Relaxed crystal structures

InI3 (C2/m), relaxed in optB86b-vdW:
{"group": "C2/m", "cell": {"a": 14.373, "b": 8.056, "c": 8.02, "beta": 125.81}, "sites": [["In", "4i", 0.1631, 0, 0.2458], ["I", "4i", 0.1973, 0, 0.6145], ["I", "4g", 0, 0.2564, 0], ["I", "4i", 0.3367, 0, 0.209]]}

InI (Cmcm), relaxed in optB86b-vdW:
{"group": "Cmcm", "cell": {"a": 4.778, "b": 12.716, "c": 4.805}, "sites": [["In", "4c", 0, 0.3998, 0.25], ["I", "4c", 0, 0.1446, 0.25]]}

Au2IBr (R3), relaxed in optB86b-vdW:
{"group": "R3", "cell": {"a": 16.546, "c": 5.14}, "sites": [["Au", "9b", 0.2325, 0.1056, 0.0285], ["Au", "9b", 0.0859, 0.8584, 0.003], ["I", "9b", 0.1963, -0.0273, 0.3503], ["Br", "9b", 0.2435, 0.2131, 0.6772]]}

IBr (Cmcm), relaxed in optB86b-vdW:
{"group": "Cmcm", "cell": {"a": 6.927, "b": 4.776, "c": 8.771}, "sites": [["I", "4a", 0, 0, 0], ["Br", "4c", 0, 0.3453, 0.25]]}

Te8IBr (P1), relaxed in optB86b-vdW:
{"group": "P1", "cell": {"a": 4.434, "b": 4.329, "c": 20.983, "alpha": 85.44, "beta": 95.57, "gamma": 121.34}, "sites": [["I", "1a", 0.266, 0.008, 0], ["Te", "1a", 0.1304, 0.2949, 0.1047], ["Te", "1a", 0.888, 0.6859, 0.1959], ["Te", "1a", 0.492, 0.947, 0.2939], ["Te", "1a", 0.26, 0.2066, 0.3916], ["Te", "1a", 0.9957, 0.602, 0.486], ["Te", "1a", 0.5861, 0.8631, 0.584], ["Te", "1a", 0.3403, 0.1201, 0.6823], ["Te", "1a", 0.039, 0.5092, 0.7726], ["Br", "1a", 0.5617, 0.8049, 0.8669]]}

Se8IBr (P1), relaxed in optB86b-vdW:
{"group": "P1", "cell": {"a": 4.242, "b": 4.078, "c": 18.638, "alpha": 85.68, "beta": 96.71, "gamma": 121.31}, "sites": [["I", "1a", 0.254, 0.982, 0], ["Se", "1a", 0.1332, 0.2426, 0.1129], ["Se", "1a", 0.9464, 0.7254, 0.2015], ["Se", "1a", 0.4784, 0.9436, 0.2947], ["Se", "1a", 0.2779, 0.1713, 0.3877], ["Se", "1a", 1.0646, 0.654, 0.4795], ["Se", "1a", 0.5871, 0.8781, 0.5726], ["Se", "1a", 0.3677, 0.0959, 0.6662], ["Se", "1a", 0.1243, 0.5817, 0.7538], ["Br", "1a", 0.5983, 0.8223, 0.8579]]}

(Se8IBr)(IBr) (P1), relaxed in optB86b-vdW:
{"group": "P1", "cell": {"a": 4.211, "b": 4.126, "c": 23.417, "alpha": 90.61, "beta": 93.97, "gamma": 121.26}, "sites": [["I", "1a", 0.254, 0.982, 0], ["Se", "1a", 0.1848, 0.3337, 0.0917], ["Se", "1a", 1.0042, 0.8593, 0.1621], ["Se", "1a", 0.5424, 0.1215, 0.2354], ["Se", "1a", 0.3405, 0.3847, 0.3092], ["Se", "1a", 1.133, 0.9098, 0.3821], ["Se", "1a", 0.6592, 0.1759, 0.4556], ["Se", "1a", 0.4394, 0.4307, 0.5297], ["Se", "1a", 1.2005, 0.9576, 0.6], ["Br", "1a", 0.6673, 0.2647, 0.6812], ["I", "1a", 0.2403, 0.4258, 0.8876], ["Br", "1a", 1.3053, 0.7304, 0.7908]]}

Te8IBr (P1), relaxed in optB86b-vdW:
{"group": "P1", "cell": {"a": 4.341, "b": 7.267, "c": 13.848, "alpha": 110.38, "beta": 63.21, "gamma": 107.33}, "sites": [["I", "1a", 0.2628, 0.0142, 0.0008], ["Te", "1a", 0.0981, 0.4526, 0.0858], ["Te", "1a", 1.0876, 0.5421, 0.3118], ["Te", "1a", 0.7849, 0.798, 0.24], ["Te", "1a", 0.381, 0.2183, 0.3119], ["Te", "1a", 0.0445, 0.2068, 0.5381], ["Te", "1a", 0.6298, 0.656, 0.6377], ["Te", "1a", 0.4043, 0.8925, 0.5519], ["Te", "1a", 0.8542, 1.0122, 0.779], ["Br", "1a", 1.1612, 0.436, 0.8711]]}

Hg8IBr (R3m), relaxed in optB86b-vdW:
{"group": "R3m", "cell": {"a": 5.879, "c": 29.807}, "sites": [["Br", "3a", 0, 0, 0], ["Hg", "3a", 0, 0, 0.0949], ["Hg", "3a", 0, 0, 0.1888], ["Hg", "3a", 0, 0, 0.2805], ["Hg", "3a", 0, 0, 0.3719], ["Hg", "3a", 0, 0, 0.4651], ["Hg", "3a", 0, 0, 0.5574], ["Hg", "3a", 0, 0, 0.6507], ["Hg", "3a", 0, 0, 0.748], ["I", "3a", 0, 0, 0.8555]]}

Se8IBr (P1), relaxed in r2SCAN+rVV10:
{"group": "P1", "cell": {"a": 4.683, "b": 4.206, "c": 18.084, "alpha": 87.75, "beta": 97.42, "gamma": 123.82}, "sites": [["I", "1a", 0.254, 0.982, 0], ["Se", "1a", 0.1076, 0.2069, 0.1121], ["Se", "1a", 0.934, 0.7296, 0.1998], ["Se", "1a", 0.4241, 0.9409, 0.2939], ["Se", "1a", 0.2574, 0.1635, 0.388], ["Se", "1a", 0.0614, 0.6832, 0.479], ["Se", "1a", 0.5435, 0.9019, 0.5731], ["Se", "1a", 0.3574, 0.1116, 0.6676], ["Se", "1a", 0.14, 0.6369, 0.7545], ["Br", "1a", 0.6025, 0.8362, 0.8552]]}
